Relaxed structures from a DFT study of interstitial H near the interface of Al2O3 on 4H-SiC(0001)

They can include metastable forms and reference structures, such as a clean host or a free molecule. Learned potentials proposed many of the starting structures, and made any amorphous part.

A periodic cell (Al50C75H5O81Si75, charge +1), relaxed in HSE06:
286
Lattice="11.0974 0 0 -0.4268 11.0892 0 0.2194 0.2714 24.2736" pbc="T T T"
C 8.165 0.788 0.123
C 10.314 3.074 0.224
C 7.302 3.736 0.213
C 4.27 4.426 0.176
C 6.475 6.645 0.219
C 0.425 8.2 0.209
C 8.67 8.904 0.247
C 5.575 9.618 0.179
C 0.045 0.082 0.288
C 5.162 1.508 0.319
C 3.419 7.509 0.28
C 2.575 10.473 0.269
C 2.204 2.328 0.369
C 1.279 5.227 0.367
C 9.449 5.97 0.429
Si 4.728 6.176 0.75
Si 6.474 0.257 0.798
Si 8.595 2.512 0.788
Si 5.597 3.26 0.84
Si 6.89 8.393 0.768
Si 0.448 1.833 0.879
Si 7.721 5.438 0.897
Si 1.69 7.007 0.864
Si 3.908 9.206 0.892
Si 0.862 9.891 0.879
Si 8.988 10.674 0.852
Si 3.477 1.065 0.982
Si 2.624 4.046 0.996
Si 9.903 7.691 0.985
Si 10.695 4.731 1.052
C 6.459 0.29 2.724
C 8.59 2.515 2.725
C 4.731 6.212 2.697
C 6.915 8.435 2.694
C 3.462 1.05 2.829
C 0.481 1.798 2.777
C 5.592 3.26 2.75
C 2.608 4.018 2.847
C 7.723 5.463 2.788
C 1.743 6.963 2.78
C 9.873 7.699 2.845
C 3.889 9.198 2.778
C 0.905 9.92 2.777
C 9.013 10.662 2.755
C 10.71 4.736 2.885
Si 5.209 7.938 3.262
Si 1.743 0.555 3.416
Si 9.859 1.298 3.39
Si 6.885 2.022 3.361
Si 3.903 2.783 3.431
Si 8.989 4.227 3.429
Si 6.013 4.981 3.378
Si 3.037 5.749 3.406
Si 8.154 7.193 3.396
Si 2.175 8.691 3.401
Si 10.288 9.435 3.413
Si 7.308 10.16 3.365
Si 4.336 10.91 3.404
Si 0.899 3.505 3.458
Si 0.051 6.472 3.458
H 4.046 7.765 5.035
C 5.13 7.905 5.226
C 1.746 0.553 5.306
C 9.854 1.295 5.292
C 6.877 2.024 5.272
C 3.891 2.78 5.316
C 0.9 3.506 5.334
C 9 4.243 5.316
C 6.025 4.968 5.282
C 3.042 5.741 5.312
C 0.043 6.473 5.336
C 8.118 7.209 5.293
C 2.188 8.694 5.313
C 10.282 9.434 5.302
C 7.282 10.15 5.271
C 4.32 10.931 5.298
Si 6.457 0.314 5.92
Si 3.446 1.066 5.931
Si 0.464 1.78 5.939
Si 8.572 2.52 5.929
Si 5.606 3.248 5.924
Si 2.603 4.004 5.942
Si 10.71 4.738 5.947
Si 7.724 5.474 5.928
Si 9.848 7.71 5.929
Si 6.88 8.454 5.934
Si 0.885 9.924 5.936
Si 8.999 10.661 5.919
Si 4.76 6.129 5.963
Si 1.746 6.96 5.959
Si 3.835 9.299 5.994
C 6.438 0.301 7.799
C 3.454 1.049 7.81
C 0.47 1.778 7.82
C 8.563 2.522 7.814
C 5.604 3.269 7.807
C 2.607 4.005 7.824
C 10.71 4.739 7.826
C 7.727 5.488 7.804
C 4.742 6.22 7.822
C 1.749 6.953 7.832
C 9.85 7.709 7.801
C 6.845 8.437 7.798
C 3.881 9.185 7.838
C 0.898 9.907 7.815
C 8.993 10.661 7.8
Si 8.133 0.796 8.445
Si 5.168 1.544 8.432
Si 10.274 3.005 8.44
Si 9.431 5.988 8.447
Si 8.568 8.936 8.438
Si 10.71 11.136 8.439
Si 2.18 2.28 8.455
Si 7.306 3.778 8.462
Si 4.317 4.486 8.454
Si 1.319 5.224 8.469
Si 6.455 6.706 8.463
Si 3.451 7.448 8.462
Si 0.46 8.181 8.456
Si 5.592 9.676 8.474
Si 2.588 10.429 8.471
C 8.108 0.787 10.334
C 5.168 1.556 10.297
C 10.261 2.989 10.315
C 4.321 4.491 10.339
C 9.447 6.006 10.313
C 6.455 6.71 10.336
C 3.447 7.448 10.349
C 0.471 8.166 10.341
C 8.558 8.942 10.309
C 10.717 11.119 10.316
C 2.189 2.285 10.359
C 7.315 3.804 10.372
C 1.318 5.208 10.369
C 5.577 9.66 10.363
C 2.598 10.43 10.362
Si 0.464 1.765 10.903
Si 8.546 2.508 10.904
Si 5.617 3.27 10.928
Si 10.675 4.728 10.944
Si 4.755 6.225 10.946
Si 8.987 10.661 10.908
Si 6.394 0.3 10.983
Si 3.481 1.073 10.966
Si 2.616 4.007 10.956
Si 7.776 5.551 11.037
Si 1.741 6.925 10.971
Si 9.844 7.727 10.96
Si 6.864 8.427 10.999
Si 3.868 9.171 10.961
Si 0.894 9.883 10.957
H 0.491 1.717 12.376
H 4.729 6.203 12.435
O 10.554 4.662 12.522
O 9.066 10.739 12.537
O 6.166 0.345 12.607
O 3.629 1.163 12.637
O 8.429 2.444 12.56
O 5.608 3.196 12.594
O 2.778 4.022 12.631
O 1.827 6.882 12.627
O 9.735 7.907 12.607
O 6.899 8.298 12.592
O 3.753 9.263 12.606
O 0.879 9.678 12.594
O 7.976 5.733 12.657
Al 4.239 10.831 13.48
Al 4.021 2.91 13.563
Al 8.099 7.435 13.555
Al 9.365 4.085 13.677
Al 1.996 8.484 13.682
Al 10.159 9.433 13.693
Al 9.56 1.037 13.756
Al 6.904 2.367 13.759
Al 2.549 5.415 13.945
O 10.33 2.606 14.134
O 10.476 11.113 14.405
O 7.953 1.028 14.6
O 5.142 1.957 14.636
O 7.742 3.776 14.583
O 8.689 8.91 14.612
O 2.71 10.137 14.594
O 3.931 4.393 14.731
O 2.866 7.08 14.724
O 0.466 8.767 14.774
O 2.022 1.671 14.883
Al 1.086 11.048 14.88
O 1.261 4.544 14.959
Al 0.703 2.794 15.065
O 9.769 5.21 15.058
O 5.137 10.478 15.139
O 7.632 6.821 15.237
Al 7.956 5.14 15.724
Al 6.679 11.184 15.779
Al 0.139 5.484 15.984
Al 3.812 9.619 16.066
Al 4.74 1.374 16.244
Al 8.148 8.384 16.219
Al 4.44 4.39 16.419
Al 2.834 7.163 16.483
O 10.954 2.389 16.64
O 0.97 6.888 16.623
Al 0.371 8.616 16.602
O 0.577 10.677 16.622
O 6.227 4.375 16.756
O 4.521 8.011 16.82
O 2.3 8.883 16.843
O 6.398 1.382 16.893
O 7.361 10.015 16.894
O 3.463 11.123 17.026
O 4.048 2.771 17.133
O 9.702 8.46 17.15
O 8.883 5.067 17.321
O 3.249 5.534 17.262
Al 0.23 0.945 17.571
O 0.343 4.702 17.638
Al 6.848 2.948 17.691
O 7.288 7.45 17.71
Al 10.034 3.568 17.754
Al 1.913 10.439 17.858
O 8.527 2.625 18.09
Al 5.625 7.784 18.194
O 1.84 1.094 18.387
Al 1.877 5.165 18.41
Al 8.637 6.48 18.359
O 9.653 11.222 18.546
Al 3.274 2.108 18.574
O 0.576 9.066 18.625
Al 7.122 10.313 18.68
O 5.544 9.481 18.888
Al 9.893 9.072 18.969
O 10.629 2.614 19.238
O 2.374 3.552 19.202
O 2.698 9.982 19.345
Al 9.147 1.458 19.399
O 6.163 3.458 19.358
O 9.813 7.243 19.421
O 4.595 1.185 19.482
O 5.358 6.457 19.507
O 7.366 0.811 19.554
O 8.19 9.308 19.614
O 1.692 6.429 19.681
Al 4.305 10.466 19.668
O 8.129 5.516 19.768
Al 1.776 8.417 19.836
Al 6.473 5.115 19.938
Al 1.01 2.834 20.114
Al 5.921 2.045 20.447
O 3.366 8.116 20.622
Al 9.426 6.294 20.921
Al 4.425 6.88 21.043
O 10.205 9.694 20.971
O 1.513 1.367 21.054
O 9.612 1.153 21.204
O 0.68 4.175 21.198
Al 1.503 5.809 21.422
Al 8.512 9.188 21.407
O 4.502 10.32 21.436
Al 11.15 0.261 21.497
O 1.365 9.092 21.523
O 4.419 2.551 21.611
O 3.421 5.468 21.608
O 11.02 6.841 21.734
O 8.278 7.401 21.715
O 7.2 2.337 21.793
O 6.441 5.142 21.779
O 5.717 7.867 21.855
O 9.243 4.697 22.02
Al 3.023 9.325 22.038
O 7.26 10.353 21.974
Al 2.985 1.441 22.127
Al 8.252 0.938 22.374
Al 7.654 3.955 22.514
Al -0.016 8.529 22.517
Al 5.741 9.587 22.481
Al 3.94 4.059 22.612
Al 6.881 6.779 22.559
Al 10.837 4.217 22.735
O 2.757 10.962 23.048
O 3.528 8.068 23.149
O 9.356 9.142 23.131
O 0.378 0.341 23.151
O 2.61 2.811 23.191
O 1.223 5.263 23.23
H 5.354 1.777 23.499
H 9.722 6.288 23.615

A periodic cell (Al50C75H5O81Si75, charge +1), relaxed in HSE06:
286
Lattice="11.0974 0 0 -0.4268 11.0892 0 0.2194 0.2714 24.2736" pbc="T T T"
C 8.163 0.79 0.123
C 10.312 3.075 0.223
C 7.3 3.739 0.215
C 4.269 4.433 0.182
C 6.47 6.649 0.228
C 0.419 8.202 0.201
C 5.574 9.621 0.182
C 0.038 0.087 0.283
C 5.162 1.513 0.32
C 3.415 7.513 0.28
C 8.662 8.906 0.255
C 2.574 10.476 0.264
C 2.202 2.331 0.368
C 1.275 5.227 0.362
C 9.445 5.971 0.429
Si 6.473 0.26 0.8
Si 8.593 2.513 0.789
Si 5.595 3.265 0.845
Si 4.724 6.186 0.766
Si 1.684 7.007 0.85
Si 6.879 8.394 0.79
Si 0.446 1.835 0.877
Si 7.716 5.441 0.902
Si 3.909 9.21 0.891
Si 0.856 9.896 0.86
Si 8.985 10.675 0.852
Si 3.477 1.068 0.979
Si 2.622 4.049 0.996
Si 10.691 4.732 1.049
Si 9.898 7.693 0.982
C 6.46 0.293 2.725
C 8.59 2.515 2.724
C 4.72 6.224 2.713
C 6.893 8.435 2.715
C 3.462 1.056 2.828
C 0.481 1.798 2.777
C 5.592 3.267 2.753
C 2.604 4.021 2.847
C 7.719 5.466 2.791
C 1.731 6.964 2.768
C 9.867 7.701 2.842
C 3.877 9.209 2.773
C 0.891 9.932 2.759
C 9.012 10.662 2.756
C 10.706 4.734 2.883
Si 5.176 7.949 3.349
Si 2.158 8.705 3.323
Si 1.747 0.557 3.408
Si 9.859 1.297 3.39
Si 6.884 2.026 3.361
Si 3.903 2.789 3.431
Si 8.983 4.227 3.428
Si 6.005 4.993 3.386
Si 3.03 5.753 3.405
Si 0.041 6.469 3.448
Si 8.145 7.198 3.403
Si 10.285 9.434 3.406
Si 7.307 10.159 3.373
Si 4.338 10.916 3.402
Si 0.898 3.504 3.456
H 3.003 7.878 5.139
C 1.768 0.527 5.303
C 9.868 1.292 5.292
C 6.88 2.034 5.272
C 3.895 2.78 5.315
C 0.906 3.495 5.334
C 8.993 4.236 5.316
C 6.007 4.999 5.286
C 3.021 5.745 5.314
C 0.02 6.45 5.33
C 8.145 7.206 5.296
C 5.162 7.96 5.275
C 2.216 8.653 5.258
C 10.315 9.42 5.3
C 7.313 10.158 5.276
C 4.337 10.935 5.294
Si 6.479 0.317 5.916
Si 3.469 1.058 5.931
Si 0.476 1.768 5.939
Si 8.576 2.516 5.928
Si 5.609 3.27 5.921
Si 2.612 3.999 5.943
Si 10.698 4.713 5.948
Si 7.719 5.481 5.926
Si 4.747 6.225 5.937
Si 9.846 7.701 5.932
Si 6.881 8.44 5.921
Si 9.016 10.659 5.919
Si 1.677 6.865 5.997
Si 3.983 9.26 5.97
Si 0.894 9.921 5.953
C 6.45 0.299 7.798
C 3.467 1.047 7.808
C 0.484 1.771 7.818
C 8.572 2.517 7.814
C 5.612 3.272 7.805
C 2.615 4.003 7.824
C 10.715 4.731 7.826
C 7.732 5.487 7.803
C 4.745 6.226 7.816
C 1.75 6.947 7.841
C 9.861 7.705 7.803
C 6.87 8.438 7.804
C 3.891 9.184 7.826
C 0.921 9.893 7.812
C 9.011 10.657 7.8
Si 8.145 0.791 8.444
Si 5.181 1.544 8.428
Si 10.282 2.996 8.441
Si 4.328 4.495 8.446
Si 9.435 5.983 8.448
Si 8.576 8.932 8.443
Si 10.723 11.131 8.437
Si 2.194 2.276 8.454
Si 7.314 3.778 8.46
Si 1.323 5.21 8.477
Si 6.46 6.711 8.458
Si 3.467 7.449 8.459
Si 0.462 8.174 8.465
Si 5.61 9.67 8.471
Si 2.614 10.424 8.465
C 8.12 0.783 10.333
C 5.178 1.554 10.294
C 10.272 2.984 10.315
C 4.329 4.491 10.335
C 9.455 6.003 10.314
C 6.463 6.708 10.335
C 3.453 7.448 10.347
C 0.48 8.164 10.345
C 8.572 8.939 10.314
C 10.732 11.114 10.313
C 2.2 2.282 10.357
C 7.324 3.801 10.37
C 1.326 5.205 10.371
C 5.586 9.658 10.363
C 2.609 10.428 10.357
Si 0.476 1.761 10.901
Si 8.555 2.505 10.902
Si 5.625 3.269 10.925
Si 10.682 4.724 10.945
Si 4.763 6.224 10.944
Si 8.998 10.657 10.908
Si 6.404 0.298 10.981
Si 3.492 1.07 10.963
Si 2.628 4.004 10.954
Si 7.783 5.549 11.036
Si 1.751 6.923 10.972
Si 9.853 7.724 10.964
Si 6.874 8.424 10.998
Si 3.878 9.17 10.96
Si 0.907 9.88 10.958
H 0.502 1.71 12.374
H 4.732 6.204 12.432
O 10.561 4.659 12.523
O 9.078 10.738 12.537
O 6.176 0.346 12.606
O 3.637 1.16 12.634
O 8.436 2.441 12.559
O 5.616 3.195 12.592
O 2.786 4.02 12.629
O 1.835 6.878 12.627
O 9.744 7.902 12.611
O 6.908 8.296 12.592
O 3.762 9.263 12.605
O 0.89 9.677 12.594
O 7.985 5.729 12.657
Al 4.248 10.831 13.478
Al 4.029 2.91 13.56
Al 8.106 7.432 13.555
Al 9.37 4.083 13.676
Al 2.003 8.484 13.683
Al 10.165 9.431 13.695
Al 9.567 1.036 13.756
Al 6.911 2.363 13.756
Al 2.556 5.415 13.943
O 10.337 2.604 14.132
O 10.482 11.111 14.406
O 7.96 1.026 14.6
O 5.147 1.955 14.633
O 7.747 3.772 14.582
O 8.694 8.908 14.612
O 2.716 10.135 14.594
O 3.937 4.392 14.729
O 2.871 7.079 14.724
O 0.472 8.766 14.775
O 2.028 1.669 14.883
Al 1.092 11.046 14.88
O 1.268 4.543 14.957
Al 0.71 2.793 15.063
O 9.774 5.208 15.058
O 5.143 10.477 15.138
O 7.638 6.818 15.237
Al 7.959 5.137 15.723
Al 6.684 11.183 15.779
Al 0.145 5.483 15.982
Al 3.817 9.618 16.066
Al 4.744 1.374 16.242
Al 8.151 8.383 16.218
Al 4.444 4.39 16.417
Al 2.839 7.163 16.483
O 10.957 2.388 16.637
O 0.974 6.888 16.622
Al 0.375 8.616 16.603
O 0.582 10.676 16.623
O 6.231 4.374 16.754
O 4.525 8.01 16.821
O 2.305 8.883 16.845
O 6.402 1.382 16.891
O 7.365 10.014 16.895
O 3.467 11.123 17.025
O 4.052 2.771 17.132
O 9.706 8.46 17.148
O 8.885 5.064 17.32
O 3.253 5.534 17.261
Al 0.233 0.945 17.571
O 0.347 4.701 17.636
Al 6.851 2.948 17.691
O 7.291 7.449 17.71
Al 10.037 3.567 17.751
Al 1.918 10.441 17.857
O 8.53 2.624 18.088
Al 5.628 7.784 18.196
O 1.844 1.095 18.385
Al 1.88 5.166 18.409
Al 8.636 6.476 18.359
O 9.657 11.221 18.546
Al 3.278 2.11 18.573
O 0.578 9.064 18.625
Al 7.124 10.312 18.68
O 5.546 9.481 18.889
Al 9.894 9.066 18.967
O 10.632 2.611 19.233
O 2.377 3.553 19.201
O 2.7 9.984 19.345
Al 9.148 1.458 19.396
O 6.164 3.459 19.358
O 9.812 7.241 19.42
O 4.597 1.186 19.483
O 5.359 6.458 19.509
O 7.368 0.811 19.551
O 8.193 9.309 19.614
O 1.694 6.43 19.68
Al 4.307 10.467 19.67
O 8.129 5.514 19.768
Al 1.778 8.417 19.835
Al 6.472 5.115 19.942
Al 1.012 2.835 20.11
Al 5.921 2.047 20.448
O 3.37 8.119 20.619
Al 9.424 6.292 20.922
Al 4.426 6.883 21.046
O 10.205 9.69 20.98
O 1.513 1.369 21.052
O 9.611 1.154 21.2
O 0.678 4.175 21.194
Al 1.501 5.809 21.42
Al 8.508 9.187 21.41
O 4.503 10.321 21.437
Al 11.149 0.263 21.492
O 1.366 9.091 21.522
O 4.42 2.556 21.611
O 3.42 5.471 21.609
O 11.018 6.841 21.732
O 8.276 7.399 21.716
O 7.2 2.338 21.793
O 6.44 5.144 21.783
O 5.718 7.869 21.858
O 9.242 4.695 22.02
Al 3.023 9.327 22.037
O 7.258 10.356 21.973
Al 2.986 1.446 22.124
Al 8.252 0.939 22.374
Al 7.653 3.956 22.517
Al -0.023 8.532 22.509
Al 5.742 9.589 22.485
Al 3.942 4.065 22.616
Al 6.879 6.781 22.568
Al 10.835 4.213 22.731
O 2.755 10.967 23.043
O 0.368 0.353 23.147
O 3.53 8.071 23.148
O 9.344 9.142 23.135
O 2.611 2.814 23.191
O 1.22 5.259 23.226
H 5.356 1.782 23.5
H 9.717 6.287 23.615

A periodic cell (Al50C75H5O81Si75, net moment 1 μB), relaxed in HSE06:
286
Lattice="11.0974 0 0 -0.4268 11.0892 0 0.2194 0.2714 24.2736" pbc="T T T"
C 8.165 0.789 0.128
C 10.313 3.074 0.228
C 7.302 3.738 0.22
C 4.27 4.428 0.18
C 6.477 6.649 0.226
C 0.422 8.203 0.206
C 5.576 9.62 0.184
C 0.044 0.083 0.293
C 5.162 1.509 0.324
C 3.418 7.508 0.276
C 8.665 8.905 0.257
C 2.574 10.472 0.271
C 2.203 2.33 0.376
C 1.278 5.226 0.365
C 9.449 5.971 0.432
Si 6.473 0.257 0.811
Si 8.594 2.513 0.799
Si 4.73 6.181 0.763
Si 6.882 8.393 0.798
Si 0.448 1.833 0.889
Si 5.595 3.262 0.852
Si 7.72 5.442 0.909
Si 1.687 7.007 0.86
Si 3.909 9.206 0.898
Si 0.862 9.891 0.888
Si 8.988 10.673 0.862
Si 3.477 1.064 0.99
Si 2.624 4.049 1.007
Si 9.902 7.693 0.993
Si 10.695 4.733 1.058
C 6.461 0.291 2.73
C 8.59 2.515 2.73
C 4.739 6.206 2.69
C 6.894 8.432 2.717
C 3.461 1.056 2.833
C 0.481 1.798 2.783
C 5.593 3.261 2.757
C 7.724 5.464 2.795
C 1.72 6.957 2.758
C 9.868 7.702 2.848
C 3.882 9.218 2.764
C 0.905 9.918 2.78
C 9.012 10.661 2.76
C 2.608 4.024 2.853
C 10.707 4.733 2.889
Si 1.745 0.55 3.421
Si 9.859 1.297 3.397
Si 6.883 2.022 3.369
Si 3.901 2.787 3.438
Si 8.987 4.227 3.436
Si 6.011 4.988 3.388
Si 3.04 5.772 3.415
Si 8.147 7.199 3.41
Si 5.163 7.939 3.354
Si 2.185 8.676 3.409
Si 10.291 9.435 3.42
Si 7.306 10.155 3.38
Si 4.335 10.911 3.414
Si 0.902 3.506 3.464
Si 0.045 6.472 3.461
H 3.484 7.453 4.203
C 1.751 0.552 5.31
C 9.862 1.297 5.297
C 6.875 2.026 5.278
C 3.894 2.773 5.321
C 0.903 3.505 5.339
C 8.999 4.24 5.322
C 6.014 4.992 5.29
C 3.035 5.732 5.324
C 0.048 6.468 5.338
C 8.151 7.206 5.302
C 5.173 7.946 5.283
C 2.177 8.687 5.317
C 10.29 9.435 5.308
C 7.303 10.159 5.281
C 4.319 10.905 5.303
Si 6.453 0.302 5.916
Si 3.462 1.045 5.928
Si 0.471 1.779 5.94
Si 8.572 2.518 5.929
Si 5.606 3.266 5.922
Si 2.611 3.999 5.946
Si 10.712 4.738 5.947
Si 7.722 5.482 5.926
Si 4.749 6.221 5.939
Si 9.859 7.707 5.93
Si 6.88 8.441 5.924
Si 3.893 9.183 5.935
Si 0.896 9.92 5.938
Si 9.005 10.662 5.921
Si 1.75 6.959 5.959
C 6.443 0.298 7.801
C 3.462 1.046 7.811
C 0.477 1.777 7.823
C 8.569 2.52 7.817
C 5.61 3.271 7.809
C 2.613 4.003 7.83
C 10.714 4.737 7.829
C 7.732 5.489 7.808
C 4.747 6.225 7.823
C 1.755 6.951 7.838
C 9.861 7.709 7.807
C 6.869 8.439 7.811
C 3.887 9.179 7.825
C 0.905 9.907 7.821
C 9.003 10.662 7.806
Si 8.137 0.792 8.442
Si 5.174 1.542 8.426
Si 10.28 3.004 8.438
Si 4.326 4.496 8.445
Si 9.436 5.989 8.446
Si 8.575 8.935 8.441
Si 10.719 11.135 8.438
Si 2.189 2.277 8.452
Si 7.311 3.78 8.458
Si 1.326 5.225 8.466
Si 6.458 6.712 8.459
Si 3.462 7.453 8.46
Si 0.47 8.181 8.456
Si 5.595 9.666 8.463
Si 2.607 10.417 8.457
C 8.114 0.786 10.337
C 5.174 1.556 10.297
C 10.268 2.989 10.316
C 4.327 4.491 10.337
C 9.454 6.006 10.317
C 6.463 6.708 10.341
C 0.479 8.167 10.348
C 8.569 8.942 10.318
C 10.724 11.12 10.319
C 2.196 2.284 10.36
C 7.322 3.803 10.373
C 1.325 5.208 10.37
C 3.453 7.447 10.355
C 5.583 9.658 10.367
C 2.606 10.429 10.361
Si 0.47 1.765 10.901
Si 8.552 2.507 10.899
Si 5.622 3.27 10.92
Si 2.625 4.007 10.95
Si 10.683 4.728 10.942
Si 4.761 6.224 10.945
Si 8.994 10.66 10.907
Si 6.399 0.298 10.98
Si 3.488 1.071 10.961
Si 7.784 5.55 11.036
Si 1.749 6.924 10.97
Si 9.853 7.728 10.961
Si 6.871 8.426 10.998
Si 3.874 9.171 10.959
Si 0.903 9.885 10.954
H 0.494 1.719 12.376
H 4.732 6.197 12.435
O 10.566 4.662 12.524
O 9.072 10.739 12.54
O 6.171 0.35 12.609
O 3.634 1.166 12.638
O 8.434 2.444 12.561
O 5.617 3.198 12.592
O 2.784 4.024 12.63
O 1.832 6.879 12.632
O 9.743 7.905 12.614
O 6.908 8.293 12.595
O 3.75 9.264 12.61
O 0.884 9.686 12.597
O 7.993 5.721 12.663
Al 4.241 10.835 13.475
Al 4.032 2.918 13.553
Al 8.109 7.432 13.553
Al 9.362 4.094 13.666
Al 2.008 8.492 13.673
Al 10.159 9.44 13.687
Al 9.56 1.044 13.75
Al 6.907 2.366 13.752
Al 2.551 5.422 13.935
O 10.327 2.613 14.136
O 10.469 11.118 14.413
O 7.955 1.031 14.602
O 5.143 1.964 14.637
O 7.742 3.775 14.585
O 8.695 8.908 14.615
O 2.715 10.141 14.599
O 3.934 4.398 14.73
O 2.871 7.085 14.726
O 0.474 8.785 14.776
O 2.014 1.661 14.892
Al 1.08 11.037 14.879
O 1.266 4.544 14.959
Al 0.702 2.793 15.062
O 9.771 5.213 15.056
O 5.138 10.484 15.143
O 7.636 6.822 15.239
Al 7.961 5.14 15.721
Al 6.68 11.189 15.781
Al 0.143 5.484 15.981
Al 3.812 9.622 16.067
Al 4.738 1.377 16.241
Al 8.149 8.386 16.22
Al 4.438 4.391 16.418
Al 2.833 7.166 16.483
O 10.952 2.393 16.641
O 0.967 6.893 16.616
Al 0.37 8.622 16.603
O 0.575 10.675 16.628
O 6.224 4.376 16.761
O 4.521 8.013 16.826
O 2.302 8.885 16.849
O 6.396 1.387 16.895
O 7.361 10.018 16.895
O 3.462 11.126 17.028
O 4.045 2.772 17.134
O 9.702 8.463 17.154
O 8.884 5.07 17.32
O 3.247 5.536 17.264
Al 0.228 0.948 17.57
O 0.345 4.706 17.638
Al 6.844 2.951 17.698
O 7.286 7.452 17.713
Al 10.035 3.572 17.755
Al 1.913 10.443 17.86
O 8.525 2.633 18.094
Al 5.623 7.786 18.204
O 1.839 1.097 18.386
Al 1.878 5.167 18.416
Al 8.633 6.48 18.362
O 9.65 11.229 18.544
Al 3.274 2.109 18.576
O 0.577 9.064 18.629
Al 7.124 10.315 18.683
O 5.545 9.485 18.891
Al 9.894 9.067 18.978
O 10.629 2.618 19.237
O 2.373 3.552 19.204
O 2.695 9.992 19.349
Al 9.144 1.462 19.402
O 6.157 3.463 19.364
O 9.812 7.239 19.421
O 7.368 0.813 19.55
O 4.596 1.187 19.485
O 5.356 6.463 19.518
O 8.19 9.307 19.616
O 1.693 6.431 19.685
Al 4.305 10.467 19.678
O 8.127 5.514 19.768
Al 1.778 8.42 19.841
Al 6.47 5.12 19.95
Al 1.007 2.837 20.119
Al 5.911 2.053 20.46
O 3.374 8.125 20.614
Al 9.425 6.292 20.927
O 10.204 9.698 20.971
O 1.509 1.37 21.056
Al 4.423 6.89 21.065
O 9.609 1.159 21.205
O 0.674 4.178 21.197
Al 1.5 5.81 21.429
Al 8.511 9.19 21.416
O 4.505 10.323 21.442
Al 11.145 0.265 21.503
O 1.365 9.086 21.525
O 4.412 2.555 21.613
O 3.418 5.471 21.61
O 11.018 6.843 21.735
O 8.277 7.401 21.712
O 7.198 2.341 21.795
O 6.444 5.148 21.786
O 5.724 7.875 21.859
O 9.242 4.696 22.02
Al 3.022 9.329 22.046
O 7.26 10.36 21.971
Al 2.978 1.444 22.137
Al 8.251 0.943 22.386
Al 7.653 3.959 22.527
Al -0.017 8.53 22.529
Al 5.745 9.593 22.494
Al 3.933 4.064 22.626
Al 6.884 6.786 22.573
Al 10.835 4.215 22.742
O 2.749 10.963 23.045
O 3.53 8.057 23.139
O 9.348 9.142 23.134
O 0.372 0.343 23.154
O 2.604 2.814 23.195
O 1.222 5.258 23.227
H 5.356 1.776 23.505
H 9.721 6.29 23.618
